Relaxed point defects in AgC4N3 (Ima2)

Each is one defect in a periodic cell, named by the atoms that it adds and removes. Nearby atoms may have rearranged, and its site needn't be the most stable one. Unless it was free, the lattice is the bulk crystal's, which may come from another functional.

Pd in place of one Ag atom (Ag7C32N24Pd, charge +1), loosely relaxed in r2SCAN+rVV10:
64
Lattice="7.8713 0 -6.3757 -7.8713 0 -6.3757 0 9.4599 -6.3757" pbc="T T T"
C 0.761 7.948 -17.261
C 1.97 8.265 -16.639
C 1.967 8.963 -15.427
N -0.248 6.404 -14.582
N -1.899 9.367 -14.614
C 0.77 6.191 -14.05
C 3.191 6.189 -14.05
N 0.558 2.92 -14.032
C -0.6 3.128 -13.875
C -1.864 3.533 -13.529
C 1.98 5.926 -13.403
Ag 5.963 8.137 -12.852
Ag -2.037 8.153 -12.871
C -1.944 4.346 -12.381
C 1.979 5.33 -12.141
N 0.47 1.614 -11.601
N -0.33 7.706 -11.459
N -1.974 4.95 -11.387
N -3.674 7.695 -11.401
N 4.262 7.704 -11.424
N 7.611 7.687 -11.392
C -0.566 1.394 -11.11
C -3.011 1.501 -11.063
N 1.98 4.83 -11.086
C 0.733 7.994 -11.062
C 3.194 7.995 -11.042
C -4.693 7.951 -10.887
C -1.786 1.13 -10.491
C 1.959 8.368 -10.511
Ag -1.936 6.145 -9.614
Ag 5.904 6.153 -9.631
Ag -6.079 3.409 -9.495
Ag 1.975 3.478 -9.421
C -1.816 0.448 -9.268
C 1.943 9.102 -9.316
N 0.144 2.916 -8.333
N 3.81 2.926 -8.33
N -3.662 6.401 -8.205
N -0.243 6.445 -8.195
N 4.218 6.461 -8.2
N -2.047 9.343 -8.226
N 1.962 0.083 -8.039
C -0.88 3.157 -7.833
C 4.832 3.164 -7.825
C 0.777 6.165 -7.699
C 3.201 6.173 -7.704
N -4.48 2.92 -7.636
C -3.323 3.119 -7.493
C -2.052 3.524 -7.158
C 1.992 5.822 -7.096
Pd -5.898 2.063 -6.449
Ag 1.96 1.255 -6.24
C -1.964 4.33 -6.007
C 1.995 5.144 -5.874
N -4.398 1.608 -5.221
N 0.138 1.793 -5.052
N 3.803 1.786 -5.097
N -1.93 4.933 -5.013
N 1.993 4.586 -4.851
C -3.367 1.39 -4.72
C -0.922 1.498 -4.655
C -2.15 1.121 -4.096
C -2.126 0.43 -2.877
N 1.922 0.25 -1.945

Pd in place of one Ag atom (Ag7C32N24Pd, charge -1), loosely relaxed in r2SCAN+rVV10:
64
Lattice="7.8713 0 -6.3757 -7.8713 0 -6.3757 0 9.4599 -6.3757" pbc="T T T"
C 0.749 7.86 -17.382
C 1.973 8.826 -15.562
N -0.267 6.486 -14.551
N -1.977 9.388 -14.511
N 1.973 9.358 -14.525
C -0.813 3.266 -14.235
C 0.759 6.243 -14.045
C 3.177 6.24 -14.046
C 1.968 5.97 -13.406
Ag -1.878 8.226 -12.737
Ag 5.817 8.215 -12.733
C -2.035 4.218 -12.392
Pd 1.972 1.526 -12.081
C 1.969 5.455 -12.104
N 0.071 1.549 -11.655
N -3.624 7.612 -11.451
N -2.035 4.775 -11.368
N 7.567 7.613 -11.448
N -0.226 7.818 -11.296
N 4.158 7.82 -11.298
C -0.952 1.368 -11.116
N 1.969 5.048 -11.009
C -4.677 7.859 -11.008
C -3.339 1.516 -10.945
C 3.165 8.108 -10.751
C 0.768 8.108 -10.749
C -2.124 1.132 -10.392
C -5.899 8.145 -10.402
C 1.967 8.43 -10.114
Ag 1.972 3.043 -9.918
Ag -5.896 3.428 -9.642
Ag -2.03 5.986 -9.63
Ag 5.969 5.989 -9.628
C -2.062 0.476 -9.162
C 1.97 9.115 -8.884
N -7.652 3.047 -8.354
N -4.14 3.047 -8.355
N 0.349 2.857 -8.277
N 3.6 2.862 -8.283
N -0.3 6.435 -8.299
N 4.236 6.437 -8.3
N -3.669 6.481 -8.179
N -1.952 9.384 -8.128
N -5.894 0.217 -7.859
C -3.109 3.265 -7.856
C 0.748 6.177 -7.852
C 3.189 6.178 -7.853
C -0.679 3.171 -7.817
C 4.628 3.175 -7.823
C 1.969 5.869 -7.254
C -1.89 3.541 -7.232
C 5.839 3.543 -7.236
Ag 1.97 1.303 -6.578
C -1.89 4.217 -6.013
C 1.969 5.244 -6.006
N -4 1.556 -5.269
N 3.528 1.87 -5.054
N 0.414 1.865 -5.049
N -1.894 4.776 -4.99
N 1.971 4.757 -4.948
C -2.977 1.369 -4.731
C -0.59 1.511 -4.562
C -1.805 1.129 -4.008
C -1.866 0.471 -2.779

Pd in place of one Ag atom (Ag7C32N24Pd, atomic moments summing to 1 μB), loosely relaxed in r2SCAN+rVV10:
64
Lattice="7.8713 0 -6.3757 -7.8713 0 -6.3757 0 9.4599 -6.3757" pbc="T T T"
C 0.744 7.919 -17.411
C 1.971 8.888 -15.588
N -0.293 6.552 -14.568
N -1.939 9.382 -14.496
N 1.972 9.413 -14.548
C -0.815 3.263 -14.233
C 0.75 6.272 -14.121
C 3.19 6.272 -14.121
C 1.97 5.922 -13.542
Ag -1.785 8.179 -12.712
Ag 5.728 8.176 -12.714
C -2.065 4.228 -12.416
C 1.97 5.173 -12.368
N 0.031 1.573 -11.723
N -3.618 7.672 -11.471
N 7.559 7.671 -11.469
N 1.97 4.564 -11.373
N -2.059 4.793 -11.396
N -0.157 7.878 -11.195
N 4.102 7.877 -11.194
C -0.946 1.356 -11.117
C -4.674 7.919 -11.037
C -3.333 1.507 -10.909
C 0.791 8.185 -10.577
C 3.155 8.184 -10.577
C -2.103 1.127 -10.379
C -5.9 8.229 -10.444
C 1.973 8.508 -9.9
Ag 1.97 3.212 -9.772
Ag -2.013 6.009 -9.661
Ag 5.949 6.009 -9.658
Ag -5.898 3.458 -9.616
C -2.027 0.465 -9.148
C 1.974 9.156 -8.651
N 0.3 2.798 -8.37
N 3.645 2.801 -8.373
N -7.644 3.034 -8.328
N -4.151 3.039 -8.329
N -0.3 6.409 -8.294
N 4.234 6.406 -8.293
N -3.638 6.553 -8.192
N -1.991 9.38 -8.122
C -0.695 3.146 -7.865
C 4.641 3.148 -7.869
C -3.109 3.266 -7.856
C 0.746 6.16 -7.838
C 3.188 6.158 -7.838
N -5.897 0.228 -7.61
C -1.88 3.54 -7.25
C 5.827 3.54 -7.253
C 1.967 5.855 -7.234
Ag 1.973 1.202 -6.499
C -1.86 4.227 -6.037
C 1.967 5.247 -5.978
Pd -5.901 1.555 -5.848
N -3.962 1.581 -5.345
N 0.411 1.845 -5.019
N 3.531 1.848 -5.018
N -1.87 4.791 -5.017
N 1.969 4.767 -4.917
C -2.985 1.359 -4.74
C -0.597 1.505 -4.535
C -1.827 1.125 -4.005
C -1.903 0.463 -2.774

Pd in place of one Ag atom (Ag7C32N24Pd, charge +3), loosely relaxed in r2SCAN+rVV10:
64
Lattice="7.8713 0 -6.3757 -7.8713 0 -6.3757 0 9.4599 -6.3757" pbc="T T T"
N -0.116 7.92 -17.701
C 0.923 8.421 -17.547
C 2.349 9.296 -15.869
C -0.884 3.495 -14.35
N -0.37 6.6 -14.28
C 3.028 6.054 -14.157
C 0.651 6.158 -13.91
C -2.02 3.74 -13.57
C 1.872 5.648 -13.466
Ag 6.156 8.18 -13.261
Ag -1.498 8.022 -12.562
C 1.949 4.685 -12.475
C -1.892 4.425 -12.358
N 0.348 1.713 -12.262
N -3.634 7.894 -11.958
N 4.503 7.93 -12.028
N -0.59 1.427 -11.577
Pd 2.139 1.702 -11.599
N 2.052 3.891 -11.609
C -4.565 8.432 -11.522
N -1.797 4.994 -11.344
C 3.589 7.711 -11.346
N -5.518 4.793 -11.172
N 0.134 7.824 -11.159
C -1.663 1.192 -11.077
C -5.696 9.09 -10.914
C 1.223 7.63 -10.801
C 2.564 7.406 -10.437
C -2.577 0.899 -10.133
Ag -5.898 3.285 -9.656
Ag 6.261 5.968 -9.583
Ag -2.119 5.992 -9.535
Ag 1.814 3.422 -9.326
C 2.935 6.865 -9.237
C -2.201 0.404 -8.86
N -0.221 3.167 -8.689
N -7.795 3.312 -8.608
N 4 6.463 -8.486
N -3.901 6.402 -8.372
N 2.445 0.005 -8.347
N 3.518 3.068 -7.997
C -1.132 3.362 -7.985
C 2.74 6.287 -8.008
N -4.513 2.665 -7.911
N -1.858 0.041 -7.81
N -0.583 6.332 -7.839
C -3.479 3.099 -7.568
C 4.593 3.376 -7.644
C 0.489 6.083 -7.447
C -2.239 3.585 -7.162
C 1.826 5.861 -7.073
Ag 2.121 1.51 -6.827
C -2.112 4.312 -5.971
C 2.142 5.271 -5.835
N 0.412 2.129 -5.687
C -0.422 1.706 -4.99
N -2.016 4.903 -4.971
N -3.859 1.789 -4.643
N 2.865 1.434 -4.4
C -2.744 1.52 -4.432
C 3.948 1.132 -4.077
C -1.426 1.247 -4.141
C -1.126 0.61 -2.932
N -0.952 0.107 -1.897
